Relaxed structures: InH2F

In InH2F, one In atom in 8 was replaced by Ga, Cd or Hg. All runs used one cell of 32 atoms, in which the atoms and the lattice relaxed.

Ga substituting for In in InH2F (P4/mmm), 1 in 8, relaxed in PBE (GPAW):
{"group": "I4/mmm", "cell": {"a": 10.615, "c": 8.605}, "sites": [["F", "4d", 0, 0.5, 0.25], ["F", "4e", 0, 0, 0.2356], ["F", "8f", 0.25, 0.25, 0.25], ["Ga", "2a", 0, 0, 0], ["H", "8h", 0.1181, 0.1181, 0], ["H", "8h", 0.1257, 0.1257, 0.5], ["H", "16l", 0.124, 0.3734, 0], ["In", "2b", 0, 0, 0.5], ["In", "4c", 0, 0.5, 0], ["In", "8h", 0.2456, 0.2456, 0]]}

Cd substituting for In in InH2F (P4/mmm), 1 in 8, relaxed in PBE (GPAW):
{"group": "I4/mmm", "cell": {"a": 10.671, "c": 8.701}, "sites": [["Cd", "2a", 0, 0, 0], ["F", "4d", 0, 0.5, 0.25], ["F", "4e", 0, 0, 0.2601], ["F", "8f", 0.25, 0.25, 0.25], ["H", "8h", 0.1264, 0.1264, 0], ["H", "8h", 0.1277, 0.1277, 0.5], ["H", "16l", 0.1236, 0.3759, 0.5], ["In", "2b", 0, 0, 0.5], ["In", "4c", 0, 0.5, 0], ["In", "8h", 0.248, 0.248, 0]]}

Hg substituting for In in InH2F (P4/mmm), 1 in 8, relaxed in PBE (GPAW):
{"group": "I4/mmm", "cell": {"a": 10.66, "c": 8.788}, "sites": [["F", "4d", 0, 0.5, 0.25], ["F", "4e", 0, 0, 0.2689], ["F", "8f", 0.25, 0.25, 0.25], ["H", "8h", 0.1199, 0.1199, 0], ["H", "8h", 0.1279, 0.1279, 0.5], ["H", "16l", 0.1197, 0.3702, 0], ["Hg", "2a", 0, 0, 0], ["In", "2b", 0, 0, 0.5], ["In", "4c", 0, 0.5, 0], ["In", "8h", 0.2497, 0.2497, 0.5]]}
